Relaxed structures from a DFT study of an adlayer of atomic B on Ru(10-11)

They can include metastable forms and reference structures, such as a clean host or a free molecule. Learned potentials proposed many of the starting structures, and made any amorphous part.

A slab (BRu56), relaxed in rev-vdW-DF2 with the first 28 atoms held:
57
Lattice="9.7555 0 0 -4.8777 9.4871 0 0 0 22.5" pbc="T T F"
Ru 3.493 0 6
Ru 8.371 1.355 6
Ru 3.493 2.711 6
Ru -1.385 4.066 6
Ru 3.493 5.421 6
Ru -1.385 6.777 6
Ru 3.493 8.132 6
Ru 0.866 0 6.343
Ru 5.743 1.355 6.343
Ru 0.866 2.711 6.343
Ru 5.744 4.066 6.343
Ru 0.866 5.421 6.343
Ru 5.744 6.777 6.343
Ru 0.866 8.132 6.343
Ru 7.241 0 8.058
Ru 2.363 1.355 8.058
Ru 7.241 2.711 8.058
Ru 2.363 4.066 8.058
Ru -2.515 5.421 8.058
Ru 2.363 6.777 8.058
Ru -2.515 8.132 8.058
Ru 4.614 0 8.401
Ru -0.264 1.355 8.401
Ru 4.614 2.711 8.401
Ru -0.264 4.066 8.401
Ru 4.614 5.421 8.401
Ru -0.264 6.777 8.401
Ru 4.614 8.132 8.401
Ru 6.104 1.357 10.14
Ru 1.233 2.724 10.137
Ru 6.113 6.777 10.135
Ru 1.226 8.142 10.141
Ru 1.234 0.005 10.158
Ru 6.096 4.07 10.154
Ru 1.22 5.431 10.155
Ru 8.354 0.004 10.495
Ru 3.477 1.362 10.477
Ru 8.357 2.706 10.497
Ru 3.474 4.087 10.478
Ru -1.402 5.411 10.48
Ru 3.479 6.788 10.494
Ru -1.4 8.136 10.475
Ru 5.006 0.006 12.143
Ru 4.976 2.719 12.142
Ru 0.127 4.075 12.141
Ru 5.009 5.425 12.141
Ru 0.1 6.782 12.141
Ru 0.196 1.384 12.197
Ru 5.071 8.111 12.197
Ru 2.393 0.004 12.437
Ru 2.358 2.733 12.436
Ru 7.21 4.069 12.426
Ru 2.333 5.425 12.428
Ru -2.518 6.768 12.436
Ru 7.187 1.431 12.47
Ru 2.312 8.067 12.472
B 8.601 0.004 13.011

A slab (BRu56), relaxed in rev-vdW-DF2 with the first 28 atoms held:
57
Lattice="9.7555 0 0 -4.8777 9.4871 0 0 0 22.5" pbc="T T F"
Ru 3.493 0 6
Ru 8.371 1.355 6
Ru 3.493 2.711 6
Ru -1.385 4.066 6
Ru 3.493 5.421 6
Ru -1.385 6.777 6
Ru 3.493 8.132 6
Ru 0.866 0 6.343
Ru 5.743 1.355 6.343
Ru 0.866 2.711 6.343
Ru 5.744 4.066 6.343
Ru 0.866 5.421 6.343
Ru 5.744 6.777 6.343
Ru 0.866 8.132 6.343
Ru 7.241 0 8.058
Ru 2.363 1.355 8.058
Ru 7.241 2.711 8.058
Ru 2.363 4.066 8.058
Ru -2.515 5.421 8.058
Ru 2.363 6.777 8.058
Ru -2.515 8.132 8.058
Ru 4.614 0 8.401
Ru -0.264 1.355 8.401
Ru 4.614 2.711 8.401
Ru -0.264 4.066 8.401
Ru 4.614 5.421 8.401
Ru -0.264 6.777 8.401
Ru 4.614 8.132 8.401
Ru 6.111 1.361 10.149
Ru 1.223 2.721 10.145
Ru 6.102 6.781 10.145
Ru 1.233 8.139 10.149
Ru 1.237 0.006 10.185
Ru 6.093 4.071 10.153
Ru 1.218 5.429 10.154
Ru 8.37 0.003 10.489
Ru 3.475 1.367 10.475
Ru 8.337 2.728 10.469
Ru 3.473 4.068 10.5
Ru -1.403 5.427 10.499
Ru 3.461 6.769 10.473
Ru -1.4 8.127 10.471
Ru 5.032 0.002 12.137
Ru 0.134 4.082 12.145
Ru 5.013 5.417 12.146
Ru 0.101 1.401 12.186
Ru 5.001 2.708 12.153
Ru 0.121 6.788 12.153
Ru 4.985 8.1 12.191
Ru 7.2 1.367 12.429
Ru 2.356 2.763 12.43
Ru 7.217 4.059 12.428
Ru 2.34 5.439 12.428
Ru -2.521 6.734 12.428
Ru 2.324 8.132 12.431
Ru 2.457 0.005 12.491
B 0.729 0.018 13.521

A slab (B4Ru56), relaxed in rev-vdW-DF2 with the first 28 atoms held:
60
Lattice="9.7555 0 0 -4.8777 9.4871 0 0 0 22.5" pbc="T T F"
Ru 3.493 0 6
Ru 8.371 1.355 6
Ru 3.493 2.711 6
Ru -1.385 4.066 6
Ru 3.493 5.421 6
Ru -1.385 6.777 6
Ru 3.493 8.132 6
Ru 0.866 0 6.343
Ru 5.743 1.355 6.343
Ru 0.866 2.711 6.343
Ru 5.744 4.066 6.343
Ru 0.866 5.421 6.343
Ru 5.744 6.777 6.343
Ru 0.866 8.132 6.343
Ru 7.241 0 8.058
Ru 2.363 1.355 8.058
Ru 7.241 2.711 8.058
Ru 2.363 4.066 8.058
Ru -2.515 5.421 8.058
Ru 2.363 6.777 8.058
Ru -2.515 8.132 8.058
Ru 4.614 0 8.401
Ru -0.264 1.355 8.401
Ru 4.614 2.711 8.401
Ru -0.264 4.066 8.401
Ru 4.614 5.421 8.401
Ru -0.264 6.777 8.401
Ru 4.614 8.132 8.401
Ru 6.086 1.358 10.137
Ru 1.225 2.708 10.12
Ru 6.112 4.066 10.1
Ru 1.223 5.426 10.123
Ru 6.086 6.774 10.137
Ru 1.234 8.137 10.091
Ru -3.646 9.485 10.093
Ru 8.345 0.01 10.481
Ru 3.459 1.358 10.47
Ru 8.34 2.711 10.485
Ru 3.467 4.068 10.486
Ru -1.416 5.424 10.488
Ru 3.459 6.778 10.47
Ru -1.41 8.126 10.48
Ru 0.172 1.325 12.162
Ru 5.016 2.733 12.173
Ru 0.126 4.065 12.241
Ru 5.016 5.4 12.17
Ru 0.17 6.813 12.164
Ru 4.989 8.158 12.174
Ru 0.11 9.46 12.171
Ru 7.194 1.287 12.464
Ru 2.341 2.763 12.475
Ru 7.207 4.067 12.525
Ru 2.338 5.377 12.474
Ru -2.562 6.849 12.465
Ru 2.326 8.182 12.47
Ru -2.553 9.445 12.468
B 3.74 1.358 13.097
B -1.139 2.627 13.094
B -1.135 5.505 13.091
B 3.74 6.774 13.097

A slab (B4Ru56), relaxed in rev-vdW-DF2 with the first 28 atoms held:
60
Lattice="9.7555 0 0 -4.8777 9.4871 0 0 0 22.5" pbc="T T F"
Ru 3.493 0 6
Ru 8.371 1.355 6
Ru 3.493 2.711 6
Ru -1.385 4.066 6
Ru 3.493 5.421 6
Ru -1.385 6.777 6
Ru 3.493 8.132 6
Ru 0.866 0 6.343
Ru 5.743 1.355 6.343
Ru 0.866 2.711 6.343
Ru 5.744 4.066 6.343
Ru 0.866 5.421 6.343
Ru 5.744 6.777 6.343
Ru 0.866 8.132 6.343
Ru 7.241 0 8.058
Ru 2.363 1.355 8.058
Ru 7.241 2.711 8.058
Ru 2.363 4.066 8.058
Ru -2.515 5.421 8.058
Ru 2.363 6.777 8.058
Ru -2.515 8.132 8.058
Ru 4.614 0 8.401
Ru -0.264 1.355 8.401
Ru 4.614 2.711 8.401
Ru -0.264 4.066 8.401
Ru 4.614 5.421 8.401
Ru -0.264 6.777 8.401
Ru 4.614 8.132 8.401
Ru 1.239 0.002 10.093
Ru 6.1 1.345 10.105
Ru 1.222 2.709 10.12
Ru 6.104 4.062 10.128
Ru 1.224 5.422 10.132
Ru 6.099 6.778 10.124
Ru 1.223 8.144 10.105
Ru 8.348 0.003 10.474
Ru 3.469 1.37 10.462
Ru 8.336 2.71 10.482
Ru 3.466 4.075 10.489
Ru -1.413 5.417 10.492
Ru 3.459 6.779 10.485
Ru -1.407 8.121 10.464
Ru 0.052 9.486 12.114
Ru 0.143 1.314 12.163
Ru 5.023 2.666 12.169
Ru 0.147 4.057 12.238
Ru 5.024 5.433 12.241
Ru 0.143 6.823 12.167
Ru 5.02 8.174 12.162
Ru 2.352 0.003 12.417
Ru 7.175 1.285 12.46
Ru 2.343 2.63 12.472
Ru 7.225 4.067 12.532
Ru 2.348 5.421 12.533
Ru -2.535 6.861 12.472
Ru 2.299 8.204 12.463
B -1.141 2.624 13.089
B 3.755 3.995 13.11
B -1.123 5.493 13.109
B 3.739 6.863 13.094

A slab (B4Ru56), relaxed in rev-vdW-DF2 with the first 28 atoms held:
60
Lattice="9.7555 0 0 -4.8777 9.4871 0 0 0 22.5" pbc="T T F"
Ru 3.493 0 6
Ru 8.371 1.355 6
Ru 3.493 2.711 6
Ru -1.385 4.066 6
Ru 3.493 5.421 6
Ru -1.385 6.777 6
Ru 3.493 8.132 6
Ru 0.866 0 6.343
Ru 5.743 1.355 6.343
Ru 0.866 2.711 6.343
Ru 5.744 4.066 6.343
Ru 0.866 5.421 6.343
Ru 5.744 6.777 6.343
Ru 0.866 8.132 6.343
Ru 7.241 0 8.058
Ru 2.363 1.355 8.058
Ru 7.241 2.711 8.058
Ru 2.363 4.066 8.058
Ru -2.515 5.421 8.058
Ru 2.363 6.777 8.058
Ru -2.515 8.132 8.058
Ru 4.614 0 8.401
Ru -0.264 1.355 8.401
Ru 4.614 2.711 8.401
Ru -0.264 4.066 8.401
Ru 4.614 5.421 8.401
Ru -0.264 6.777 8.401
Ru 4.614 8.132 8.401
Ru 1.224 0.005 10.124
Ru 6.11 1.353 10.089
Ru 1.222 2.726 10.102
Ru 6.107 4.063 10.127
Ru 1.226 5.41 10.107
Ru 6.109 6.777 10.113
Ru 1.211 8.133 10.143
Ru 3.467 1.364 10.479
Ru 8.349 2.707 10.468
Ru 3.463 4.069 10.477
Ru -1.409 5.428 10.473
Ru 3.461 6.775 10.498
Ru -1.414 8.142 10.478
Ru 3.464 9.479 10.477
Ru 0.087 4.072 12.125
Ru 5.008 0.035 12.174
Ru 0.115 1.387 12.165
Ru 5.017 2.688 12.162
Ru 5.031 5.381 12.241
Ru 0.115 6.742 12.176
Ru 5.051 8.16 12.231
Ru 7.253 4.064 12.425
Ru 2.35 0.062 12.478
Ru 7.201 1.423 12.463
Ru 2.301 2.659 12.459
Ru 2.31 5.396 12.513
Ru -2.521 6.716 12.487
Ru 2.331 8.161 12.524
B 8.622 0.073 13.132
B 3.729 3.983 13.122
B 3.75 6.774 13.076
B -1.13 8.132 13.102

A slab (B4Ru56), relaxed in rev-vdW-DF2 with the first 28 atoms held:
60
Lattice="9.7555 0 0 -4.8777 9.4871 0 0 0 22.5" pbc="T T F"
Ru 3.493 0 6
Ru 8.371 1.355 6
Ru 3.493 2.711 6
Ru -1.385 4.066 6
Ru 3.493 5.421 6
Ru -1.385 6.777 6
Ru 3.493 8.132 6
Ru 0.866 0 6.343
Ru 5.743 1.355 6.343
Ru 0.866 2.711 6.343
Ru 5.744 4.066 6.343
Ru 0.866 5.421 6.343
Ru 5.744 6.777 6.343
Ru 0.866 8.132 6.343
Ru 7.241 0 8.058
Ru 2.363 1.355 8.058
Ru 7.241 2.711 8.058
Ru 2.363 4.066 8.058
Ru -2.515 5.421 8.058
Ru 2.363 6.777 8.058
Ru -2.515 8.132 8.058
Ru 4.614 0 8.401
Ru -0.264 1.355 8.401
Ru 4.614 2.711 8.401
Ru -0.264 4.066 8.401
Ru 4.614 5.421 8.401
Ru -0.264 6.777 8.401
Ru 4.614 8.132 8.401
Ru 1.207 0 10.129
Ru 6.117 1.36 10.116
Ru 1.227 2.698 10.103
Ru 6.102 4.073 10.115
Ru 1.226 5.416 10.114
Ru 6.102 6.79 10.104
Ru 1.238 8.131 10.115
Ru 8.351 0.004 10.46
Ru 3.461 1.351 10.488
Ru -1.403 2.734 10.468
Ru 3.463 4.056 10.48
Ru -1.413 5.436 10.478
Ru 3.473 6.761 10.47
Ru -1.417 8.139 10.489
Ru 0.067 1.363 12.135
Ru 4.942 8.126 12.132
Ru 5.057 0.005 12.231
Ru 5.024 2.711 12.232
Ru 0.144 4.035 12.168
Ru 5.019 5.457 12.165
Ru 0.147 6.781 12.237
Ru 7.267 1.364 12.44
Ru 2.386 8.136 12.436
Ru 2.288 0.002 12.511
Ru 2.316 2.735 12.51
Ru 7.226 3.994 12.472
Ru 2.346 5.5 12.468
Ru -2.56 6.755 12.512
B 3.733 1.349 13.117
B 3.751 4.137 13.11
B -1.125 5.353 13.114
B -1.143 8.142 13.115

A slab (B7Ru56), relaxed in rev-vdW-DF2 with the first 28 atoms held:
63
Lattice="9.7555 0 0 -4.8777 9.4871 0 0 0 22.5" pbc="T T F"
Ru 3.493 0 6
Ru 8.371 1.355 6
Ru 3.493 2.711 6
Ru -1.385 4.066 6
Ru 3.493 5.421 6
Ru -1.385 6.777 6
Ru 3.493 8.132 6
Ru 0.866 0 6.343
Ru 5.743 1.355 6.343
Ru 0.866 2.711 6.343
Ru 5.744 4.066 6.343
Ru 0.866 5.421 6.343
Ru 5.744 6.777 6.343
Ru 0.866 8.132 6.343
Ru 7.241 0 8.058
Ru 2.363 1.355 8.058
Ru 7.241 2.711 8.058
Ru 2.363 4.066 8.058
Ru -2.515 5.421 8.058
Ru 2.363 6.777 8.058
Ru -2.515 8.132 8.058
Ru 4.614 0 8.401
Ru -0.264 1.355 8.401
Ru 4.614 2.711 8.401
Ru -0.264 4.066 8.401
Ru 4.614 5.421 8.401
Ru -0.264 6.777 8.401
Ru 4.614 8.132 8.401
Ru 1.226 0 10.089
Ru 6.104 1.356 10.089
Ru 1.226 2.711 10.089
Ru 6.104 4.066 10.089
Ru 1.226 5.422 10.089
Ru 6.104 6.777 10.089
Ru 1.226 8.132 10.089
Ru 8.336 0.002 10.468
Ru 3.458 1.357 10.468
Ru 8.336 2.713 10.468
Ru 3.458 4.068 10.468
Ru -1.419 5.423 10.468
Ru 3.458 6.779 10.468
Ru -1.42 8.134 10.468
Ru 4.995 0.002 12.204
Ru 0.117 1.357 12.204
Ru 4.995 2.712 12.204
Ru 0.117 4.067 12.204
Ru 4.995 5.423 12.204
Ru 0.117 6.778 12.204
Ru 4.995 8.133 12.204
Ru 2.334 0.001 12.512
Ru 7.211 1.356 12.512
Ru 2.333 2.711 12.512
Ru 7.211 4.067 12.512
Ru 2.333 5.422 12.512
Ru -2.544 6.777 12.512
Ru 2.333 8.133 12.512
B 8.641 0 13.176
B 3.763 1.356 13.176
B -1.115 2.711 13.175
B 3.763 4.066 13.175
B -1.115 5.422 13.176
B 3.763 6.777 13.176
B -1.114 8.132 13.176

A slab (B7Ru56), relaxed in rev-vdW-DF2 with the first 28 atoms held:
63
Lattice="9.7555 0 0 -4.8777 9.4871 0 0 0 22.5" pbc="T T F"
Ru 3.493 0 6
Ru 8.371 1.355 6
Ru 3.493 2.711 6
Ru -1.385 4.066 6
Ru 3.493 5.421 6
Ru -1.385 6.777 6
Ru 3.493 8.132 6
Ru 0.866 0 6.343
Ru 5.743 1.355 6.343
Ru 0.866 2.711 6.343
Ru 5.744 4.066 6.343
Ru 0.866 5.421 6.343
Ru 5.744 6.777 6.343
Ru 0.866 8.132 6.343
Ru 7.241 0 8.058
Ru 2.363 1.355 8.058
Ru 7.241 2.711 8.058
Ru 2.363 4.066 8.058
Ru -2.515 5.421 8.058
Ru 2.363 6.777 8.058
Ru -2.515 8.132 8.058
Ru 4.614 0 8.401
Ru -0.264 1.355 8.401
Ru 4.614 2.711 8.401
Ru -0.264 4.066 8.401
Ru 4.614 5.421 8.401
Ru -0.264 6.777 8.401
Ru 4.614 8.132 8.401
Ru 1.213 0.006 10.123
Ru 6.116 1.368 10.114
Ru 1.232 2.702 10.074
Ru 6.111 4.068 10.087
Ru 1.22 5.411 10.107
Ru 6.103 6.786 10.101
Ru 1.225 8.121 10.109
Ru -1.379 2.74 10.423
Ru 3.481 1.345 10.486
Ru 3.457 4.063 10.47
Ru -1.418 5.438 10.469
Ru 3.476 6.75 10.45
Ru -1.397 8.149 10.495
Ru 3.465 9.475 10.464
Ru 0.081 1.363 12.16
Ru 4.971 2.74 12.211
Ru 0.098 4.036 12.152
Ru 5.019 5.403 12.206
Ru 0.102 6.734 12.223
Ru 4.967 8.163 12.227
Ru 5.051 0.039 12.348
Ru 2.321 0.01 12.507
Ru 7.269 1.545 12.48
Ru 2.284 2.71 12.492
Ru 7.22 4.043 12.464
Ru 2.33 5.402 12.511
Ru -2.551 6.766 12.511
Ru 2.354 8.043 12.522
B -1.131 8.128 13.133
B 3.722 1.382 13.179
B 3.737 4.06 13.188
B -1.13 5.358 13.179
B 3.813 6.724 13.191
B 8.52 0.07 13.284
B 6.755 0.077 13.728

A slab (B9Ru56), relaxed in rev-vdW-DF2 with the first 28 atoms held:
65
Lattice="9.7555 0 0 -4.8777 9.4871 0 0 0 22.5" pbc="T T F"
Ru 3.493 0 6
Ru 8.371 1.355 6
Ru 3.493 2.711 6
Ru -1.385 4.066 6
Ru 3.493 5.421 6
Ru -1.385 6.777 6
Ru 3.493 8.132 6
Ru 0.866 0 6.343
Ru 5.743 1.355 6.343
Ru 0.866 2.711 6.343
Ru 5.744 4.066 6.343
Ru 0.866 5.421 6.343
Ru 5.744 6.777 6.343
Ru 0.866 8.132 6.343
Ru 7.241 0 8.058
Ru 2.363 1.355 8.058
Ru 7.241 2.711 8.058
Ru 2.363 4.066 8.058
Ru -2.515 5.421 8.058
Ru 2.363 6.777 8.058
Ru -2.515 8.132 8.058
Ru 4.614 0 8.401
Ru -0.264 1.355 8.401
Ru 4.614 2.711 8.401
Ru -0.264 4.066 8.401
Ru 4.614 5.421 8.401
Ru -0.264 6.777 8.401
Ru 4.614 8.132 8.401
Ru 1.222 0.003 10.1
Ru 6.111 1.367 10.11
Ru 1.208 2.708 10.078
Ru 6.108 4.066 10.1
Ru 1.226 5.421 10.083
Ru 6.088 6.778 10.086
Ru 1.232 8.12 10.084
Ru 8.331 0.001 10.475
Ru 3.458 1.366 10.465
Ru 8.336 2.718 10.475
Ru 3.463 4.062 10.473
Ru -1.424 5.428 10.485
Ru 3.462 6.781 10.477
Ru -1.428 8.119 10.457
Ru 0.103 9.451 12.064
Ru 0.142 1.338 12.221
Ru 4.979 2.693 12.24
Ru 0.135 4.078 12.212
Ru 5.016 5.42 12.219
Ru 0.109 6.795 12.197
Ru 5.048 8.142 12.21
Ru 2.33 2.715 12.498
Ru 7.227 4.086 12.522
Ru 2.336 5.442 12.51
Ru -2.506 6.794 12.51
Ru 2.363 8.114 12.488
Ru 2.424 0.006 12.582
Ru 7.206 1.34 12.618
B -1.094 2.718 13.156
B 3.737 4.073 13.174
B -1.1 5.439 13.201
B 3.793 6.783 13.171
B 3.786 9.466 13.191
B 3.705 1.518 13.524
B -1.065 8.049 13.511
B 5.4 1.186 13.766
B 4.16 0.026 14.121

A slab (B9Ru56), relaxed in rev-vdW-DF2 with the first 28 atoms held:
65
Lattice="9.7555 0 0 -4.8777 9.4871 0 0 0 22.5" pbc="T T F"
Ru 3.493 0 6
Ru 8.371 1.355 6
Ru 3.493 2.711 6
Ru -1.385 4.066 6
Ru 3.493 5.421 6
Ru -1.385 6.777 6
Ru 3.493 8.132 6
Ru 0.866 0 6.343
Ru 5.743 1.355 6.343
Ru 0.866 2.711 6.343
Ru 5.744 4.066 6.343
Ru 0.866 5.421 6.343
Ru 5.744 6.777 6.343
Ru 0.866 8.132 6.343
Ru 7.241 0 8.058
Ru 2.363 1.355 8.058
Ru 7.241 2.711 8.058
Ru 2.363 4.066 8.058
Ru -2.515 5.421 8.058
Ru 2.363 6.777 8.058
Ru -2.515 8.132 8.058
Ru 4.614 0 8.401
Ru -0.264 1.355 8.401
Ru 4.614 2.711 8.401
Ru -0.264 4.066 8.401
Ru 4.614 5.421 8.401
Ru -0.264 6.777 8.401
Ru 4.614 8.132 8.401
Ru 1.222 0.006 10.142
Ru 6.132 1.383 10.104
Ru 1.22 2.711 10.066
Ru 6.11 4.064 10.09
Ru 1.219 5.419 10.126
Ru 6.083 6.775 10.093
Ru 1.233 8.113 10.109
Ru 3.46 1.376 10.443
Ru -1.386 2.739 10.437
Ru 3.445 4.07 10.485
Ru -1.422 5.433 10.48
Ru 3.463 6.771 10.496
Ru -1.434 8.109 10.464
Ru 3.449 9.481 10.488
Ru 4.979 0.035 12.007
Ru 0.136 1.389 12.148
Ru 4.965 2.698 12.211
Ru 0.117 4.024 12.157
Ru 5.032 5.397 12.221
Ru 5.012 8.167 12.248
Ru 0.092 6.761 12.255
Ru 2.404 0.007 12.547
Ru 2.33 2.688 12.501
Ru 7.211 3.967 12.463
Ru 2.34 5.401 12.519
Ru -2.54 6.766 12.512
Ru 7.215 1.408 12.578
Ru 2.341 8.165 12.641
B -1.159 5.328 13.135
B 3.781 6.767 13.138
B 8.697 0.102 13.196
B 3.747 4.045 13.19
B 3.788 1.421 13.477
B -1.158 8.027 13.495
B 6.056 0.27 13.873
B 0.505 8.215 13.852
B 4.305 0.007 14.177

A slab (B9Ru56), relaxed in rev-vdW-DF2 with the first 28 atoms held:
65
Lattice="9.7555 0 0 -4.8777 9.4871 0 0 0 22.5" pbc="T T F"
Ru 3.493 0 6
Ru 8.371 1.355 6
Ru 3.493 2.711 6
Ru -1.385 4.066 6
Ru 3.493 5.421 6
Ru -1.385 6.777 6
Ru 3.493 8.132 6
Ru 0.866 0 6.343
Ru 5.743 1.355 6.343
Ru 0.866 2.711 6.343
Ru 5.744 4.066 6.343
Ru 0.866 5.421 6.343
Ru 5.744 6.777 6.343
Ru 0.866 8.132 6.343
Ru 7.241 0 8.058
Ru 2.363 1.355 8.058
Ru 7.241 2.711 8.058
Ru 2.363 4.066 8.058
Ru -2.515 5.421 8.058
Ru 2.363 6.777 8.058
Ru -2.515 8.132 8.058
Ru 4.614 0 8.401
Ru -0.264 1.355 8.401
Ru 4.614 2.711 8.401
Ru -0.264 4.066 8.401
Ru 4.614 5.421 8.401
Ru -0.264 6.777 8.401
Ru 4.614 8.132 8.401
Ru 1.226 0.002 10.12
Ru 6.125 1.38 10.105
Ru 1.197 2.722 10.103
Ru 6.107 4.06 10.1
Ru 1.231 5.428 10.078
Ru 6.09 6.775 10.095
Ru 1.234 8.093 10.114
Ru -1.438 8.111 10.444
Ru 3.442 1.389 10.451
Ru 8.347 2.714 10.48
Ru 3.458 4.065 10.493
Ru -1.421 5.422 10.478
Ru 3.463 6.769 10.482
Ru 3.444 9.482 10.505
Ru 4.974 0.009 11.966
Ru 0.157 1.349 12.245
Ru 0.135 4.106 12.158
Ru 5.017 5.41 12.227
Ru 0.083 6.754 12.188
Ru 5.054 8.128 12.23
Ru 5 2.701 12.252
Ru 2.343 2.696 12.522
Ru 7.238 4.132 12.473
Ru 2.326 5.415 12.508
Ru -2.522 6.72 12.469
Ru 7.232 1.374 12.618
Ru 2.342 8.119 12.601
Ru -2.448 9.467 12.596
B -1.084 2.785 13.142
B 3.737 4.06 13.19
B 3.785 6.766 13.172
B 3.798 9.479 13.186
B 3.771 1.451 13.498
B -1.119 7.944 13.489
B 0.566 8.297 13.741
B 5.477 1.077 13.774
B -0.66 9.444 14.129

A slab (B9Ru56), relaxed in rev-vdW-DF2 with the first 28 atoms held:
65
Lattice="9.7555 0 0 -4.8777 9.4871 0 0 0 22.5" pbc="T T F"
Ru 3.493 0 6
Ru 8.371 1.355 6
Ru 3.493 2.711 6
Ru -1.385 4.066 6
Ru 3.493 5.421 6
Ru -1.385 6.777 6
Ru 3.493 8.132 6
Ru 0.866 0 6.343
Ru 5.743 1.355 6.343
Ru 0.866 2.711 6.343
Ru 5.744 4.066 6.343
Ru 0.866 5.421 6.343
Ru 5.744 6.777 6.343
Ru 0.866 8.132 6.343
Ru 7.241 0 8.058
Ru 2.363 1.355 8.058
Ru 7.241 2.711 8.058
Ru 2.363 4.066 8.058
Ru -2.515 5.421 8.058
Ru 2.363 6.777 8.058
Ru -2.515 8.132 8.058
Ru 4.614 0 8.401
Ru -0.264 1.355 8.401
Ru 4.614 2.711 8.401
Ru -0.264 4.066 8.401
Ru 4.614 5.421 8.401
Ru -0.264 6.777 8.401
Ru 4.614 8.132 8.401
Ru 1.234 0.001 10.126
Ru 6.127 1.38 10.11
Ru 1.205 2.722 10.105
Ru 6.111 4.063 10.086
Ru 1.234 5.432 10.086
Ru 6.09 6.775 10.09
Ru 1.229 8.097 10.119
Ru 3.459 1.388 10.451
Ru -1.398 2.725 10.459
Ru 3.456 4.069 10.491
Ru -1.414 5.421 10.469
Ru 3.463 6.773 10.487
Ru -1.426 8.112 10.451
Ru 3.45 9.482 10.5
Ru 4.978 0.029 11.994
Ru 0.154 1.366 12.229
Ru 4.994 2.706 12.221
Ru 0.134 4.098 12.157
Ru 5.014 5.415 12.222
Ru 0.075 6.73 12.188
Ru 5.041 8.13 12.233
Ru 2.354 2.686 12.514
Ru 7.215 4.104 12.457
Ru 2.327 5.405 12.511
Ru -2.529 6.707 12.456
Ru 7.232 1.362 12.634
Ru 2.328 8.141 12.644
Ru -2.455 9.471 12.561
B 8.709 0.009 13.189
B -1.093 2.791 13.15
B 3.75 4.052 13.186
B 3.775 6.767 13.161
B 3.818 1.393 13.458
B -1.172 7.938 13.48
B 0.482 8.144 13.816
B 6.01 0.219 13.887
B -0.608 9.426 14.142

A slab (B11Ru56), relaxed in rev-vdW-DF2 with the first 28 atoms held:
67
Lattice="9.7555 0 0 -4.8777 9.4871 0 0 0 22.5" pbc="T T F"
Ru 3.493 0 6
Ru 8.371 1.355 6
Ru 3.493 2.711 6
Ru -1.385 4.066 6
Ru 3.493 5.421 6
Ru -1.385 6.777 6
Ru 3.493 8.132 6
Ru 0.866 0 6.343
Ru 5.743 1.355 6.343
Ru 0.866 2.711 6.343
Ru 5.744 4.066 6.343
Ru 0.866 5.421 6.343
Ru 5.744 6.777 6.343
Ru 0.866 8.132 6.343
Ru 7.241 0 8.058
Ru 2.363 1.355 8.058
Ru 7.241 2.711 8.058
Ru 2.363 4.066 8.058
Ru -2.515 5.421 8.058
Ru 2.363 6.777 8.058
Ru -2.515 8.132 8.058
Ru 4.614 0 8.401
Ru -0.264 1.355 8.401
Ru 4.614 2.711 8.401
Ru -0.264 4.066 8.401
Ru 4.614 5.421 8.401
Ru -0.264 6.777 8.401
Ru 4.614 8.132 8.401
Ru 1.231 0.001 10.105
Ru 6.118 1.365 10.101
Ru 1.208 2.716 10.08
Ru 6.091 4.053 10.096
Ru 1.213 5.435 10.094
Ru 6.085 6.772 10.079
Ru 1.239 8.122 10.102
Ru 3.455 1.372 10.456
Ru 8.342 2.72 10.478
Ru 3.446 4.074 10.476
Ru -1.43 5.412 10.477
Ru 3.464 6.769 10.476
Ru -1.423 8.114 10.456
Ru 3.459 9.486 10.482
Ru 4.979 0 12.048
Ru 0.164 1.353 12.21
Ru 4.979 2.723 12.225
Ru 0.15 4.07 12.204
Ru 5.026 5.42 12.204
Ru 0.101 6.764 12.223
Ru 5.04 8.134 12.21
Ru 2.395 0 12.522
Ru 2.35 2.696 12.519
Ru 7.234 4.074 12.507
Ru 2.36 5.417 12.506
Ru -2.531 6.794 12.516
Ru 7.263 1.369 12.656
Ru 2.385 8.118 12.656
B -1.055 2.738 13.187
B 3.747 4.078 13.186
B -1.131 5.409 13.181
B 3.823 6.749 13.195
B 3.86 9.486 13.204
B 3.722 1.421 13.514
B -1.157 8.065 13.514
B 5.395 1.419 13.853
B 0.515 8.067 13.852
B 1.374 9.486 14.001
B 4.453 -0.001 14.218

A slab (B11Ru56), relaxed in rev-vdW-DF2 with the first 28 atoms held:
67
Lattice="9.7555 0 0 -4.8777 9.4871 0 0 0 22.5" pbc="T T F"
Ru 3.493 0 6
Ru 8.371 1.355 6
Ru 3.493 2.711 6
Ru -1.385 4.066 6
Ru 3.493 5.421 6
Ru -1.385 6.777 6
Ru 3.493 8.132 6
Ru 0.866 0 6.343
Ru 5.743 1.355 6.343
Ru 0.866 2.711 6.343
Ru 5.744 4.066 6.343
Ru 0.866 5.421 6.343
Ru 5.744 6.777 6.343
Ru 0.866 8.132 6.343
Ru 7.241 0 8.058
Ru 2.363 1.355 8.058
Ru 7.241 2.711 8.058
Ru 2.363 4.066 8.058
Ru -2.515 5.421 8.058
Ru 2.363 6.777 8.058
Ru -2.515 8.132 8.058
Ru 4.614 0 8.401
Ru -0.264 1.355 8.401
Ru 4.614 2.711 8.401
Ru -0.264 4.066 8.401
Ru 4.614 5.421 8.401
Ru -0.264 6.777 8.401
Ru 4.614 8.132 8.401
Ru 1.214 0 10.116
Ru 6.128 1.373 10.085
Ru 1.207 2.709 10.088
Ru 6.105 4.063 10.089
Ru 1.228 5.426 10.088
Ru 6.084 6.777 10.086
Ru 1.246 8.116 10.087
Ru 3.435 1.373 10.454
Ru -1.394 2.725 10.47
Ru 3.465 4.057 10.487
Ru -1.411 5.429 10.489
Ru 3.483 6.768 10.469
Ru -1.444 8.113 10.457
Ru 3.475 9.486 10.484
Ru 4.972 0.001 11.99
Ru 4.988 2.704 12.239
Ru 0.154 4.087 12.208
Ru 5.032 5.404 12.204
Ru 0.11 6.781 12.236
Ru 0.13 1.289 12.261
Ru 5.004 8.193 12.262
Ru 7.218 1.37 12.537
Ru 2.342 2.689 12.511
Ru 7.235 4.07 12.518
Ru 2.361 5.422 12.519
Ru -2.535 6.802 12.507
Ru 2.339 8.116 12.538
Ru -2.449 9.486 12.603
B -1.061 2.721 13.119
B 3.816 6.765 13.131
B 3.746 4.051 13.188
B -1.133 5.439 13.19
B 3.825 1.498 13.531
B -1.052 7.983 13.534
B 3.697 9.485 13.542
B 5.506 0.931 13.898
B 0.627 8.553 13.896
B 6.986 0 14.177
B -0.841 9.485 14.161
